Relaxed structures: P-3m1 PtTe2(0001) on P4/mmm TiAlN2(001) [rock salt (100)]

3 cells of PtTe2(0001) on 5 of TiAlN2(001), with [11-20] along [110]; the film is strained by +2.3% and −1.6% in the plane and −0.2% along its normal. The learned potential PET-MAD placed the film on the substrate, for up to three pairs of terminations. DFT then relaxed up to 6 Å on each side of the interface, with the rest of the substrate held and the rest of the film rigid, and the same atoms of each slab alone.

The interface (15 Al, 30 N, 9 Pt, 18 Te and 15 Ti atoms), relaxed in r2SCAN+rVV10:
87
Lattice="2.9234 2.9234 0 -8.7701 5.8468 0 0 0 40.32" pbc="T T F"
N -1.466 1.462 6.808
N 1.457 1.462 6.808
N -4.39 4.386 6.808
N -1.466 4.386 6.808
N -4.39 7.309 6.808
Al 0 0.003 6.895
Al -2.924 2.926 6.895
Al 0 2.926 6.895
Al -5.847 5.849 6.895
Al -2.924 5.849 6.895
Ti -1.462 1.462 8.966
Ti 1.461 1.462 8.966
N -2.924 2.923 8.973
N -0.001 2.923 8.973
N 2.923 2.923 8.973
Ti -4.386 4.385 8.966
Ti -1.462 4.385 8.966
N -5.847 5.847 8.973
N -2.924 5.846 8.973
Ti -4.386 7.308 8.966
Al 0 0 11.051
N -1.462 1.462 11.051
N 1.462 1.462 11.051
Al -2.923 2.923 11.051
Al 0 2.923 11.051
N -4.385 4.385 11.051
N -1.462 4.385 11.051
Al -5.847 5.847 11.051
Al -2.923 5.847 11.051
N -4.385 7.308 11.051
N -0.002 0.002 13.13
N -2.92 2.927 13.131
N -0.001 2.929 13.132
N -5.847 5.844 13.132
N -2.919 5.846 13.13
Ti -4.385 7.303 13.147
Ti -1.465 1.47 13.156
Ti 1.457 1.466 13.154
Ti -4.378 4.381 13.153
Ti -1.457 4.388 13.156
N -1.464 1.474 15.239
N 1.445 1.473 15.225
Al 2.922 2.924 15.238
N -4.366 4.381 15.245
N -1.453 4.395 15.248
Al -5.844 5.834 15.225
N -4.387 7.297 15.211
Al -2.913 2.931 15.295
Al -0.012 2.947 15.274
Al -2.912 5.846 15.269
N -5.883 5.838 17.165
N -5.841 8.751 17.211
Ti 1.461 1.467 17.293
N -2.902 2.942 17.308
N 0.012 2.937 17.27
N -2.914 5.87 17.258
Ti -1.441 1.462 17.386
Ti -4.389 4.404 17.37
Ti -1.454 4.414 17.422
Ti -4.394 7.303 17.367
Te -5.019 6.135 19.967
Te -0.569 1.086 20.144
Te -1.469 4.871 20.268
Pt -6.945 7.559 21.415
Pt -2.115 2.635 21.645
Pt -3.034 6.511 21.655
Te -7.579 5.303 22.776
Te 0.181 3.269 22.948
Te -3.795 4.206 23.037
Te -0.488 1.061 25.423
Te -1.462 4.959 25.423
Te -5.36 5.933 25.423
Pt -2.125 2.697 26.782
Pt -3.099 6.595 26.782
Pt -6.997 7.57 26.782
Te 0.137 3.359 28.141
Te -3.761 4.333 28.141
Te -7.659 5.308 28.141
Te -0.572 1.136 30.779
Te -1.547 5.033 30.779
Te -5.444 6.008 30.779
Pt 1.685 1.802 32.132
Pt -2.213 2.777 32.132
Pt -3.187 6.675 32.132
Te 0.04 3.447 33.507
Te -3.857 4.421 33.507
Te -7.755 5.395 33.507

The strained slab of P-3m1 PtTe2(0001) alone (9 Pt and 18 Te atoms), relaxed in r2SCAN+rVV10:
27
Lattice="2.9234 2.9234 0 -8.7701 5.8468 0 0 0 26.88" pbc="T T F"
Te -0.412 1.088 6.764
Te -1.387 4.986 6.764
Te -5.284 5.961 6.764
Pt -2.053 2.729 8.145
Pt -3.028 6.628 8.145
Pt -6.926 7.602 8.145
Te 0.201 3.395 9.482
Te -3.697 4.369 9.482
Te -7.595 5.344 9.482
Te -0.485 1.166 12.084
Te -1.459 5.064 12.084
Te -5.357 6.039 12.084
Pt 1.776 1.828 13.444
Pt -2.121 2.803 13.444
Pt -3.096 6.701 13.444
Te 0.14 3.464 14.803
Te -3.758 4.439 14.803
Te -7.655 5.413 14.803
Te -0.569 1.241 17.441
Te -1.543 5.139 17.441
Te -5.441 6.113 17.441
Pt 1.688 1.908 18.794
Pt -2.21 2.882 18.794
Pt -3.184 6.78 18.794
Te 0.044 3.552 20.169
Te -3.854 4.526 20.169
Te -7.752 5.501 20.169

The interface (15 Al, 30 N, 9 Pt, 18 Te and 15 Ti atoms), relaxed in r2SCAN+rVV10:
87
Lattice="2.9234 2.9234 0 -8.7701 5.8468 0 0 0 40.32" pbc="T T F"
N -2.928 2.923 6.806
N -0.005 2.923 6.806
N 2.918 2.923 6.806
N -5.852 5.846 6.806
N -2.929 5.846 6.806
Ti -1.467 1.46 6.856
Ti 1.457 1.46 6.856
Ti -4.39 4.384 6.856
Ti -1.467 4.384 6.856
Ti -4.39 7.307 6.856
Al 0 0 8.863
N -1.463 1.462 8.863
N 1.46 1.462 8.863
Al -2.923 2.924 8.863
Al 0 2.924 8.863
N -4.386 4.385 8.863
N -1.463 4.385 8.863
Al -5.846 5.847 8.863
Al -2.923 5.847 8.863
N -4.386 7.309 8.863
N 0 0 10.943
Ti -1.462 1.462 10.943
Ti 1.462 1.462 10.943
N -2.923 2.923 10.943
N 0 2.923 10.943
Ti -4.385 4.385 10.943
Ti -1.462 4.385 10.943
N -5.847 5.847 10.943
N -2.923 5.847 10.943
Ti -4.385 7.308 10.943
Al -0.007 0.007 13.046
N -1.468 1.469 13.04
N 1.459 1.464 13.021
N -4.373 4.374 13.038
N -1.457 4.381 13.049
Al -5.833 5.834 13.045
N -4.381 7.305 13.018
Al -2.922 2.923 13.067
Al -0.015 2.938 13.06
Al -2.904 5.828 13.06
N -0.001 0.001 15.089
Ti 1.448 1.475 15.123
N -0.002 2.925 15.135
N -5.837 5.839 15.087
N -2.911 5.838 15.109
Ti -4.359 7.284 15.126
Ti -1.474 1.474 15.192
N -2.919 2.92 15.176
Ti -4.363 4.365 15.201
Ti -1.46 4.386 15.24
Al -5.853 5.855 17.154
N -7.26 7.261 17.192
N -4.424 7.348 17.17
Al -5.827 8.752 17.166
N -1.41 1.411 17.278
N -4.426 4.426 17.276
N -1.446 4.373 17.322
Al -2.914 2.917 17.447
Al 0.043 2.881 17.422
Al -2.952 5.878 17.515
Te -3.773 6.695 20.1
Te 0.742 2.188 20.161
Te -2.98 2.987 20.296
Pt -5.702 8.634 21.388
Pt -4.622 4.62 21.602
Pt -0.776 3.702 21.685
Te -6.346 6.349 22.728
Te -1.44 1.435 23.034
Te -2.431 5.352 23.028
Te 0.82 2.097 25.439
Te -3.077 3.071 25.439
Te -4.052 6.969 25.439
Pt -0.816 3.733 26.799
Pt -4.714 4.707 26.799
Pt -5.688 8.605 26.799
Te -1.478 1.471 28.158
Te -2.452 5.369 28.158
Te -6.35 6.344 28.158
Te 0.736 2.171 30.796
Te -3.162 3.146 30.796
Te -4.136 7.043 30.796
Pt -0.904 3.812 32.149
Pt -4.802 4.787 32.149
Pt -5.777 8.685 32.149
Te -1.575 1.559 33.524
Te -2.549 5.457 33.524
Te -6.447 6.431 33.524
